Relaxed structures: Imma BaAg2(011) on Fm-3m TiN(100)

4 cells of BaAg2(011) on 12 of TiN(100), with [3-11] along [011]; the film is strained by −1.6% and −4.6% in the plane and +3.4% along its normal. The learned potential PET-MAD placed the film on the substrate, for up to three pairs of terminations. DFT then relaxed up to 6 Å on each side of the interface, with the rest of the substrate held and the rest of the film rigid, and the same atoms of each slab alone.

The interface (32 Ag, 16 Ba, 72 N and 72 Ti atoms), relaxed in r2SCAN+rVV10:
192
Lattice="-8.9787 0 0 -2.9929 -11.9716 0 0 0 36" pbc="T T F"
N -8.977 -8.979 6.538
N -5.984 -8.979 6.538
N -2.992 -8.979 6.538
N -8.977 -5.986 6.538
N -5.984 -5.986 6.538
N -2.992 -5.986 6.538
N -8.977 -2.993 6.538
N -5.984 -2.993 6.538
N -2.992 -2.993 6.538
N -8.977 0 6.538
N -5.984 0 6.538
N -2.991 0 6.538
Ti -10.475 -10.478 6.72
Ti -7.482 -10.478 6.72
Ti -4.489 -10.478 6.72
Ti -10.475 -7.485 6.72
Ti -7.482 -7.485 6.72
Ti -4.489 -7.485 6.72
Ti -7.482 -4.492 6.72
Ti -4.489 -4.492 6.72
Ti -1.496 -4.492 6.72
Ti -7.482 -1.499 6.72
Ti -4.489 -1.499 6.72
Ti -1.496 -1.499 6.72
N -10.475 -10.477 8.701
N -7.483 -10.477 8.701
N -4.49 -10.477 8.701
Ti -8.981 -8.981 8.722
Ti -5.988 -8.981 8.722
Ti -2.995 -8.981 8.722
N -10.475 -7.484 8.701
N -7.483 -7.484 8.701
N -4.49 -7.484 8.701
Ti -8.981 -5.988 8.722
Ti -5.988 -5.988 8.722
Ti -2.995 -5.988 8.722
N -7.483 -4.491 8.701
N -4.49 -4.491 8.701
N -1.497 -4.491 8.701
Ti -8.981 -2.995 8.722
Ti -5.988 -2.995 8.722
Ti -2.995 -2.995 8.722
N -7.482 -1.498 8.701
N -4.49 -1.498 8.701
N -1.497 -1.498 8.701
Ti -5.988 -0.002 8.722
Ti -2.995 -0.002 8.722
Ti -0.002 -0.002 8.722
Ti -10.478 -10.475 10.802
Ti -7.485 -10.475 10.802
Ti -4.492 -10.475 10.802
N -8.979 -8.98 10.831
N -5.986 -8.98 10.831
N -2.993 -8.98 10.831
Ti -10.478 -7.482 10.802
Ti -7.485 -7.482 10.802
Ti -4.492 -7.482 10.802
N -8.979 -5.987 10.831
N -5.986 -5.987 10.831
N -2.993 -5.987 10.831
Ti -7.485 -4.49 10.802
Ti -4.492 -4.49 10.802
Ti -1.499 -4.49 10.802
N -8.979 -2.994 10.831
N -5.986 -2.994 10.831
N -2.993 -2.994 10.831
Ti -7.485 -1.497 10.802
Ti -4.492 -1.497 10.802
Ti -1.499 -1.497 10.802
N -5.986 -0.001 10.831
N -2.993 -0.001 10.831
N -0.001 -0.001 10.831
Ti -2.992 -11.97 12.948
N -10.476 -10.474 12.899
N -7.484 -10.474 12.911
N -4.491 -10.475 12.902
Ti -2.997 -8.98 12.948
N -10.476 -7.481 12.907
N -7.484 -7.481 12.904
N -4.49 -7.482 12.901
Ti -5.988 -5.986 12.949
Ti -2.995 -5.987 12.947
N -7.484 -4.489 12.908
N -4.491 -4.488 12.902
N -1.498 -4.488 12.905
Ti -5.988 -2.992 12.945
N -7.485 -1.495 12.9
N -4.491 -1.495 12.902
N -1.499 -1.496 12.911
Ti -5.99 -0.001 12.949
Ti -5.989 -11.97 12.954
Ti -8.98 -8.979 12.952
Ti -5.984 -8.975 12.952
Ti -8.977 -5.982 12.954
Ti -8.982 -2.991 12.953
Ti -2.995 -2.993 12.951
N -2.998 -11.97 15.034
Ti -10.469 -10.47 15.002
Ti -7.483 -10.467 15.041
Ti -4.504 -10.478 15.01
N -2.992 -8.978 15.05
Ti -10.475 -7.467 15.027
Ti -7.488 -7.477 15.018
Ti -4.49 -7.494 15.007
N -2.997 -5.979 15.023
Ti -7.49 -4.504 15.03
Ti -4.496 -4.481 15.011
Ti -1.486 -4.474 15.018
N -5.99 -2.989 15.019
Ti -7.496 -1.499 15.005
Ti -4.477 -1.48 15.009
Ti -1.502 -1.504 15.042
N -8.98 -11.968 15.06
N -5.986 -11.968 15.065
N -8.983 -8.973 15.052
N -5.99 -8.977 15.056
N -8.981 -5.983 15.075
N -5.985 -5.986 15.055
N -8.977 -2.992 15.069
N -2.995 -2.989 15.073
Ti -11.943 -11.94 17
Ti -9.008 -8.957 17.024
Ti -3.011 -9.015 17.046
Ti -5.948 -8.949 17.049
Ti -3.015 -5.949 16.972
Ti -5.979 -2.953 16.968
Ti -5.998 -11.964 17.055
Ti -8.96 -5.975 17.089
Ti -5.98 -6.028 17.053
Ti -8.974 -3.01 17.074
Ti -3.006 -3.006 17.089
Ti -6.014 -0.02 17.064
N -10.475 -10.476 17.163
N -7.491 -10.458 17.247
N -4.489 -10.482 17.189
N -10.489 -7.465 17.234
N -7.489 -7.491 17.179
N -4.466 -7.479 17.194
N -7.456 -4.484 17.226
N -4.503 -4.479 17.221
N -1.517 -4.497 17.175
N -7.484 -1.495 17.198
N -4.506 -1.498 17.154
N -1.489 -1.487 17.241
Ag -4.267 -1.348 19.714
Ag -10.896 -10.305 19.817
Ba -6.257 -4.043 19.942
Ba -7.59 -10.004 20.034
Ag -5.662 -7.312 20.022
Ba -2.413 -6.994 19.951
Ag -9.464 -4.276 19.971
Ba -1.006 -0.982 20.009
Ag -8.204 -6.612 20.912
Ag -3.002 -3.577 20.884
Ag -6.676 -0.619 20.876
Ag -4.345 -9.579 20.983
Ag -9.717 -8.68 22.214
Ag -5.908 -11.593 22.339
Ag -4.457 -5.65 22.252
Ag -8.194 -2.642 22.263
Ba -11.636 -11.244 23.334
Ba -10.173 -5.265 23.334
Ba -4.92 -2.24 23.285
Ag -8.428 -10.931 23.389
Ba -6.444 -8.229 23.358
Ag -3.211 -7.958 23.367
Ag -6.943 -4.95 23.369
Ag -1.7 -1.974 23.382
Ba -5.993 -11.715 25.819
Ba -9.734 -8.722 25.819
Ba -4.496 -5.729 25.819
Ba -8.238 -2.736 25.819
Ag -3.997 -9.033 25.923
Ag -7.738 -6.04 25.923
Ag -2.5 -3.047 25.923
Ag -6.241 -0.054 25.923
Ag -11.746 -11.359 26.969
Ag -6.508 -8.366 26.969
Ag -10.249 -5.373 26.969
Ag -5.012 -2.381 26.969
Ag -7.986 -10.371 28.257
Ag -2.748 -7.378 28.257
Ag -6.489 -4.385 28.257
Ag -1.252 -1.392 28.257
Ag -10.536 -9.743 28.964
Ag -5.298 -6.751 28.964
Ag -9.04 -3.758 28.964
Ag -3.802 -0.765 28.964
Ba -4.786 -10.03 29.449
Ba -8.527 -7.037 29.449
Ba -3.29 -4.044 29.449
Ba -7.031 -1.052 29.449

The strained slab of Imma BaAg2(011) alone (32 Ag and 16 Ba atoms), relaxed in r2SCAN+rVV10:
48
Lattice="-8.9787 0 0 -2.9929 -11.9716 0 0 0 23.04" pbc="T T F"
Ba -7.662 -9.923 6.706
Ba -2.423 -6.931 6.707
Ba -6.165 -3.937 6.706
Ba -0.926 -0.944 6.707
Ag -10.892 -10.202 7.147
Ag -5.655 -7.209 7.144
Ag -9.395 -4.216 7.144
Ag -4.157 -1.223 7.144
Ag -4.462 -9.571 7.889
Ag -8.202 -6.577 7.89
Ag -2.965 -3.585 7.889
Ag -6.705 -0.592 7.891
Ag -5.949 -11.594 9.157
Ag -9.689 -8.601 9.158
Ag -4.452 -5.608 9.156
Ag -8.193 -2.615 9.157
Ag -8.472 -10.94 10.23
Ag -3.234 -7.946 10.23
Ag -6.976 -4.954 10.229
Ag -1.738 -1.96 10.23
Ba -11.707 -11.234 10.305
Ba -6.469 -8.242 10.304
Ba -10.211 -5.248 10.304
Ba -4.973 -2.256 10.304
Ba -6.03 -11.691 12.717
Ba -9.771 -8.698 12.717
Ba -4.534 -5.705 12.717
Ba -8.275 -2.712 12.717
Ag -4.034 -9.009 12.822
Ag -7.775 -6.016 12.822
Ag -2.538 -3.023 12.822
Ag -6.279 -0.03 12.822
Ag -11.783 -11.335 13.868
Ag -6.546 -8.342 13.868
Ag -10.287 -5.349 13.868
Ag -5.049 -2.357 13.868
Ag -8.023 -10.347 15.156
Ag -2.785 -7.354 15.156
Ag -6.527 -4.361 15.156
Ag -1.289 -1.368 15.156
Ag -10.573 -9.719 15.863
Ag -5.336 -6.726 15.863
Ag -9.077 -3.734 15.863
Ag -3.839 -0.741 15.863
Ba -4.824 -10.006 16.348
Ba -8.565 -7.013 16.348
Ba -3.327 -4.02 16.348
Ba -7.068 -1.027 16.348
